Relaxed surfaces of AgPdF4 (C2/m)

Miller indices refer to the conventional cell with roughly a = 7.4 Å, b = 7.2 Å, c = 3.5 Å, beta = 95.7°. A slab's termination, or an adsorbate's site, needn't be the most stable one. Unless it was free, the lattice is the bulk crystal's, which may come from another functional.

A (100) slab (4 Ag, 16 F and 4 Pd atoms), relaxed in RPBE:
24
Lattice="6.9773 0 0 3.4889 7.3981 0 0 0 20.9309" pbc="T T F"
F 6.579 7.397 7.156
F 10.067 7.397 7.156
Pd 1.51 0.001 8.393
Pd 4.999 0.001 8.393
F 1.515 2.011 8.4
F 5.003 2.011 8.4
F 5.004 5.39 8.406
F 8.493 5.39 8.406
Ag 3.26 3.7 8.623
Ag 6.748 3.7 8.623
F 3.446 0.004 9.718
F 6.935 0.004 9.718
F 3.335 3.697 11.213
F 6.823 3.697 11.213
Ag 0.032 0.001 12.308
Ag 3.521 0 12.308
F 1.777 1.69 12.531
F 5.266 1.69 12.531
Pd 1.782 3.699 12.538
Pd 5.27 3.699 12.538
F 5.265 5.709 12.525
F 8.754 5.709 12.525
F 3.69 3.702 13.775
F 7.179 3.702 13.775

A (100) slab with C added as an adsorbate (4 Ag, 1 C, 16 F and 4 Pd atoms), relaxed in RPBE with the first 12 atoms held:
25
Lattice="6.9773 0 0 -3.4884 7.3981 0 0 0 20.9309" pbc="T T F"
F -0.398 7.397 5.906
F 3.09 7.397 5.906
Pd 1.51 0.001 7.143
Pd 4.999 0.001 7.143
F 1.515 2.011 7.15
F 5.003 2.011 7.15
F -1.973 5.39 7.156
F 1.515 5.39 7.156
Ag -0.229 3.7 7.373
Ag 3.26 3.7 7.373
F 3.446 0.004 8.468
F 6.935 0.004 8.468
F 0.555 3.704 9.662
F 3.414 3.744 10.326
Ag 3.34 0.115 10.995
Ag 3.334 7.34 10.988
F 1.558 1.719 11.419
F 5.13 1.678 11.416
Pd 1.514 3.727 11.414
Pd 5.186 3.741 11.445
F 1.522 5.734 11.406
F -1.851 5.797 11.443
C -0.199 3.677 12.357
F 2.554 3.757 13.058
F -0.113 3.511 13.635

A (100) slab with CO added as an adsorbate (4 Ag, 1 C, 16 F, 1 O and 4 Pd atoms), relaxed in r2SCAN with the first 12 atoms held:
26
Lattice="6.7242 0 0 3.3534 7.2114 0 0 0 20.6201" pbc="T T F"
F 6.518 7.194 5.899
F 9.88 7.194 5.899
F 1.616 1.961 7.128
F 4.978 1.961 7.128
F 4.971 5.232 7.146
F 8.333 5.232 7.146
Pd 4.965 7.203 7.123
Pd 8.328 7.203 7.123
Ag 3.297 3.597 7.309
Ag 6.659 3.597 7.309
F 3.426 7.21 8.423
F 6.788 7.21 8.423
F 6.628 4.057 9.61
F 3.268 4.249 9.627
F 1.86 1.986 10.488
F 4.944 1.966 10.503
Ag 6.754 0.269 10.703
Ag 3.38 0.269 10.795
Pd 5.076 3.884 10.882
Pd 8.444 3.898 10.874
F 5.189 5.808 11.205
F 8.306 5.823 11.196
F 6.888 3.55 12.072
F 3.517 3.72 12.102
C 6.836 0.597 12.798
O 6.843 0.736 13.914

A (100) slab (4 Ag, 16 F and 4 Pd atoms), relaxed in r2SCAN with the first 12 atoms held:
24
Lattice="6.7242 0 0 3.3534 7.2114 0 0 0 20.6201" pbc="T T F"
F 6.518 7.194 5.899
F 9.88 7.194 5.899
F 1.616 1.961 7.128
F 4.978 1.961 7.128
F 4.971 5.232 7.146
F 8.333 5.232 7.146
Pd 4.965 7.203 7.123
Pd 8.328 7.203 7.123
Ag 3.297 3.597 7.309
Ag 6.659 3.597 7.309
F 3.426 7.21 8.423
F 6.788 7.21 8.423
F 3.194 3.606 9.697
F 6.557 3.607 9.697
Ag 3.332 0.006 10.809
Ag 6.694 0.005 10.809
F 1.65 1.641 10.989
F 5.012 1.641 10.987
Pd 5.017 3.611 10.997
Pd 8.379 3.612 10.997
F 5.011 5.581 10.979
F 8.374 5.581 10.978
F 3.464 3.616 12.22
F 6.827 3.617 12.221

A (100) slab (6 Ag, 24 F and 6 Pd atoms), relaxed in r2SCAN:
36
Lattice="6.7242 0 0 3.3534 7.2114 0 0 0 24.2702" pbc="T T F"
F 6.498 7.203 7.212
F 9.86 7.203 7.212
F 1.597 1.967 8.429
F 4.958 1.967 8.429
F 4.954 5.233 8.437
F 8.316 5.233 8.437
Pd 4.949 7.206 8.441
Pd 8.311 7.206 8.441
Ag 3.278 3.6 8.483
Ag 6.64 3.6 8.483
F 3.417 7.207 9.748
F 6.779 7.207 9.748
F 3.252 3.606 10.865
F 6.614 3.607 10.865
Ag 0 0 12.135
Ag 3.362 0 12.135
F 1.676 1.65 12.136
F 5.039 1.65 12.136
Pd 1.677 3.606 12.135
Pd 5.039 3.606 12.135
F 5.039 5.561 12.134
F 8.401 5.561 12.135
F 3.463 3.605 13.405
F 6.826 3.605 13.405
F 3.299 0.005 14.523
F 6.661 0.005 14.523
Pd 1.766 0.006 15.83
Pd 5.128 0.006 15.83
F 1.762 1.978 15.833
F 5.123 1.978 15.833
Ag 3.437 3.612 15.787
Ag 6.799 3.611 15.787
F 5.119 5.245 15.841
F 8.481 5.245 15.841
F 0.218 0.008 17.058
F 3.579 0.008 17.058

A (11-1) slab (4 Ag, 16 F and 4 Pd atoms), relaxed in r2SCAN:
24
Lattice="5.1316 0 0 -0.0168 6.0997 0 0 0 24.5548" pbc="T T F"
F 3.58 3.272 7.402
F 4.107 5.973 7.417
Ag 0.047 1.767 8.022
Pd 2.692 4.832 8.106
F 1.218 3.661 8.701
F 1.779 0.363 8.843
F 3.513 5.001 10.128
F 4.116 1.677 10.197
Ag 0.127 3.619 10.829
Pd 2.666 0.568 10.887
F 1.199 5.559 11.606
F 1.824 2.234 11.655
F 3.561 0.762 12.902
F 4.168 3.537 12.951
Pd 2.718 2.427 13.67
Ag 0.109 5.476 13.728
F 1.269 1.318 14.36
F 1.854 4.094 14.429
F 3.606 2.633 15.713
F 4.149 5.435 15.857
Ag 0.205 1.229 16.535
Pd 2.675 4.263 16.451
F 1.261 3.12 17.14
F 1.785 5.822 17.155

A (20-1) slab (10 Ag, 40 F and 10 Pd atoms), relaxed in r2SCAN:
60
Lattice="6.0997 0 0 -2.4344 11.627 0 0 0 27.4758" pbc="T T F"
F 3.185 2.424 7.453
F -0.25 1.919 7.826
Pd 4.738 3.523 7.839
F 3.64 5.146 7.798
F 0.25 4.667 8.289
Ag 1.699 1.396 8.743
Ag 3.631 7.1 8.782
F 0.92 9.492 9.524
F 3.645 9.157 9.662
Pd 2.389 10.697 9.846
F 3.541 0.583 9.909
F 1.782 3.364 10.24
Pd 0.563 4.885 10.237
F -0.635 6.427 10.229
F 0.289 0.297 10.251
F 2.128 6.148 10.333
F 5.17 3.659 10.363
Ag -0.575 8.584 11.095
Ag 3.607 2.502 11.319
F 0.766 5.027 12.233
F 2.764 10.726 12.277
F -0.567 10.524 12.376
Pd 0.58 0.375 12.482
F 3.561 4.688 12.514
Pd 2.424 6.27 12.517
F 1.245 7.828 12.506
F 5.408 1.858 12.642
F 2.081 1.679 12.771
F 4.059 7.474 12.803
Ag 1.239 9.841 13.725
Ag -0.693 3.952 13.751
F 0.897 0.488 14.704
F 2.586 6.32 14.675
F 3.67 0.309 14.833
Pd 2.399 1.791 14.994
F -0.7 5.965 14.971
Pd 4.22 7.523 14.96
F 3.083 9.106 14.964
F 1.113 3.27 15.101
F 3.881 3.067 15.198
F -0.222 8.766 15.244
Ag 3.037 11.292 16.156
Ag 1.119 5.209 16.384
F -1.583 7.644 17.144
F 1.473 10.137 17.114
F 2.691 1.868 17.225
F 1.181 7.367 17.247
Pd -0.019 8.909 17.239
F -1.239 10.429 17.237
F 5.538 1.582 17.566
Pd 4.256 3.095 17.632
F 2.999 4.635 17.816
F -0.376 4.301 17.955
Ag 1.281 0.77 18.733
Ag 3.013 6.692 18.694
F 0.295 9.126 19.187
Pd 1.907 10.269 19.638
F 3.229 0.246 19.651
F 3.005 8.647 19.678
F 3.46 11.368 20.023
